Relaxed surfaces of Al2Ru2Si (I4mm)

Miller indices refer to the conventional cell with roughly a = 3.0 Å, c = 14.0 Å. A slab's termination, or an adsorbate's site, needn't be the most stable one. Unless it was free, the lattice is the bulk crystal's, which may come from another functional.

A (001) slab (4 Al, 4 Ru and 2 Si atoms), relaxed in RPBE with the first 4 atoms held:
10
Lattice="3.1093 0 0 0 3.1093 0 0 0 27.051" pbc="T T F"
Ru 1.555 1.555 11.602
Si 0 0 12.778
Al 1.555 1.555 14.273
Ru 0 0 15.527
Al 0 0 7.214
Ru 1.555 1.555 8.456
Al 0 0 9.934
Al 1.555 1.555 17.031
Ru 0 0 18.611
Si 1.555 1.555 19.783

A (001) slab with CO added as an adsorbate (16 Al, 1 C, 1 O, 16 Ru and 8 Si atoms), relaxed in RPBE with the first 28 atoms held:
42
Lattice="6.2186 0 0 0 6.2186 0 0 0 27.051" pbc="T T F"
Al 0 0 5.964
Al 3.109 0 5.964
Al 0 3.109 5.964
Al 3.109 3.109 5.964
Ru 1.555 1.555 7.206
Ru 4.664 1.555 7.206
Ru 1.555 4.664 7.206
Ru 4.664 4.664 7.206
Al 0 0 8.684
Al 3.109 0 8.684
Al 0 3.109 8.684
Al 3.109 3.109 8.684
Ru 1.555 1.555 10.352
Ru 4.664 1.555 10.352
Ru 1.555 4.664 10.352
Ru 4.664 4.664 10.352
Si 0 0 11.528
Si 3.109 0 11.528
Si 0 3.109 11.528
Si 3.109 3.109 11.528
Al 1.555 1.555 13.023
Al 4.664 1.555 13.023
Al 1.555 4.664 13.023
Al 4.664 4.664 13.023
Ru 0 0 14.277
Ru 3.109 0 14.277
Ru 0 3.109 14.277
Ru 3.109 3.109 14.277
Al 1.592 1.556 15.777
Al 4.626 1.556 15.777
Al 1.577 4.665 15.796
Al 4.643 4.665 15.796
Ru 0 0.009 17.318
Ru 0 3.104 17.317
Ru 3.11 3.154 17.479
Ru 3.109 6.18 17.479
Si 1.519 1.558 18.481
Si 4.7 1.558 18.481
Si 1.4 4.666 18.661
Si 4.817 4.666 18.661
C 0.001 4.666 20.182
O 0.001 4.667 21.372

A (001) slab with CO added as an adsorbate (16 Al, 1 C, 1 O, 16 Ru and 8 Si atoms), relaxed in RPBE with the first 28 atoms held:
42
Lattice="6.2186 0 0 0 6.2186 0 0 0 27.051" pbc="T T F"
Al 0 0 5.964
Al 3.109 0 5.964
Al 0 3.109 5.964
Al 3.109 3.109 5.964
Ru 1.555 1.555 7.206
Ru 4.664 1.555 7.206
Ru 1.555 4.664 7.206
Ru 4.664 4.664 7.206
Al 0 0 8.684
Al 3.109 0 8.684
Al 0 3.109 8.684
Al 3.109 3.109 8.684
Ru 1.555 1.555 10.352
Ru 4.664 1.555 10.352
Ru 1.555 4.664 10.352
Ru 4.664 4.664 10.352
Si 0 0 11.528
Si 3.109 0 11.528
Si 0 3.109 11.528
Si 3.109 3.109 11.528
Al 1.555 1.555 13.023
Al 4.664 1.555 13.023
Al 1.555 4.664 13.023
Al 4.664 4.664 13.023
Ru 0 0 14.277
Ru 3.109 0 14.277
Ru 0 3.109 14.277
Ru 3.109 3.109 14.277
Al 1.578 1.579 15.777
Al 4.653 1.56 15.762
Al 1.574 4.638 15.79
Al 4.629 4.626 15.805
Ru 0.061 6.217 17.241
Ru 2.967 3.012 17.472
Ru 6.129 3.134 17.457
Ru 3.206 6.129 17.481
Si 4.615 1.585 18.443
Si 1.422 1.502 18.577
Si 1.59 4.597 18.608
Si 4.991 4.923 18.845
C 0.397 5.778 19.467
O 0.863 0.751 20.063

A (001) slab with CO added as an adsorbate (16 Al, 1 C, 1 O, 16 Ru and 8 Si atoms), relaxed in RPBE with the first 28 atoms held:
42
Lattice="6.2186 0 0 0 6.2186 0 0 0 27.051" pbc="T T F"
Si 1.555 1.555 6.018
Si 4.664 1.555 6.018
Si 1.555 4.664 6.018
Si 4.664 4.664 6.018
Ru 0 0 7.19
Ru 3.109 0 7.19
Ru 0 3.109 7.19
Ru 3.109 3.109 7.19
Al 1.555 1.555 8.77
Al 4.664 1.555 8.77
Al 1.555 4.664 8.77
Al 4.664 4.664 8.77
Ru 0 0 10.274
Ru 3.109 0 10.274
Ru 0 3.109 10.274
Ru 3.109 3.109 10.274
Al 1.555 1.555 11.528
Al 4.664 1.555 11.528
Al 1.555 4.664 11.528
Al 4.664 4.664 11.528
Si 0 0 13.023
Si 3.109 0 13.023
Si 0 3.109 13.023
Si 3.109 3.109 13.023
Ru 1.555 1.555 14.199
Ru 4.664 1.555 14.199
Ru 1.555 4.664 14.199
Ru 4.664 4.664 14.199
Al 0 0 15.894
Al 3.109 0 15.868
Al 0 3.11 15.868
Al 3.109 3.11 15.875
Ru 1.546 1.547 17.336
Ru 4.672 1.547 17.337
Ru 1.546 4.672 17.336
Ru 4.672 4.672 17.336
Al 3.109 0 18.581
Al 0 3.11 18.581
Al 3.109 3.11 18.565
Al 6.218 0.001 18.7
C 0.005 6.214 20.728
O 0.009 6.21 21.888
